Relaxed surfaces of Zr2Co2In (P4/mbm)

Miller indices refer to the conventional cell with roughly a = 7.2 Å, c = 3.3 Å. A slab's termination, or an adsorbate's site, needn't be the most stable one. Unless it was free, the lattice is the bulk crystal's, which may come from another functional.

A (201) slab (12 Co, 6 In and 12 Zr atoms), relaxed in RPBE:
30
Lattice="7.2864 0 0 0 9.8322 0 0 0 21.1372" pbc="T T F"
Zr 4.798 0.223 7.841
Co 4.768 2.941 7.816
Zr 6.131 5.14 7.841
Co 6.162 7.857 7.816
In 0.052 2.121 7.949
In 3.592 7.037 7.949
Co 2.729 1.477 8.702
Zr 2.422 4.156 8.655
Co 0.915 6.393 8.702
Zr 1.221 9.072 8.655
Co 6.346 0.127 9.85
Co 4.583 5.044 9.85
Zr 4.898 2.407 10.198
Zr 6.032 7.323 10.198
In 0 4.432 10.569
In 3.643 9.349 10.569
Zr 1.255 1.542 10.939
Zr 2.388 6.458 10.939
Co 2.703 3.821 11.287
Co 0.94 8.737 11.287
Co 6.372 2.472 12.435
Co 4.558 7.388 12.435
Zr 4.864 4.709 12.482
Zr 6.066 9.625 12.482
In 3.695 1.828 13.188
In 7.235 6.744 13.188
Co 1.124 1.007 13.321
Zr 1.155 3.725 13.296
Co 2.519 5.923 13.321
Zr 2.488 8.641 13.296

A (201) slab with N added as an adsorbate (12 Co, 6 In, 1 N and 12 Zr atoms), relaxed in RPBE with the first 16 atoms held:
31
Lattice="7.2864 0 0 0 9.8322 0 0 0 21.1372" pbc="T T F"
Zr 4.798 0.223 6.591
Co 4.768 2.941 6.566
Zr 6.131 5.14 6.591
Co 6.162 7.857 6.566
In 0.052 2.121 6.699
In 3.592 7.037 6.699
Zr 2.422 4.156 7.405
Zr 1.221 9.072 7.405
Co 2.729 1.477 7.452
Co 0.915 6.393 7.452
Co 6.346 0.127 8.6
Co 4.583 5.044 8.6
Zr 4.898 2.407 8.948
Zr 6.032 7.323 8.948
In 0 4.432 9.319
In 3.643 9.349 9.319
Zr 1.219 1.595 9.603
Zr 2.38 6.476 9.667
Co 2.674 3.818 10.032
Co 0.993 8.79 10.111
Co 4.633 7.3 11.122
Co 6.322 2.488 11.177
Zr 4.849 4.709 11.229
Zr 6.031 9.603 11.346
In 3.678 1.822 11.943
Co 1.203 1.002 11.961
Co 2.502 5.828 12.029
In 7.216 6.688 12.031
Zr 1.076 3.661 12.07
N 0.594 9.042 12.12
Zr 2.606 8.459 12.2

A (201) slab with N added as an adsorbate (12 Co, 6 In, 1 N and 12 Zr atoms), relaxed in RPBE with the first 16 atoms held:
31
Lattice="7.2864 0 0 0 9.8322 0 0 0 21.1372" pbc="T T F"
Zr 4.798 0.223 6.591
Co 4.768 2.941 6.566
Zr 6.131 5.14 6.591
Co 6.162 7.857 6.566
In 0.052 2.121 6.699
In 3.592 7.037 6.699
Zr 2.422 4.156 7.405
Zr 1.221 9.072 7.405
Co 2.729 1.477 7.452
Co 0.915 6.393 7.452
Co 6.346 0.127 8.6
Co 4.583 5.044 8.6
Zr 4.898 2.407 8.948
Zr 6.032 7.323 8.948
In 0 4.432 9.319
In 3.643 9.349 9.319
Zr 1.235 1.537 9.66
Zr 2.387 6.471 9.66
Co 2.642 3.807 9.986
Co 0.947 8.735 10.018
Co 6.378 2.333 11.212
Co 4.595 7.351 11.181
Zr 4.79 4.72 11.329
Zr 6.035 9.56 11.256
In 3.656 1.745 11.833
Co 1.078 0.953 12.033
In 7.222 6.772 11.967
Zr 2.508 8.654 12.044
Co 2.479 6.016 12.058
Zr 1.226 3.762 12.19
N 6.485 3.896 12.225
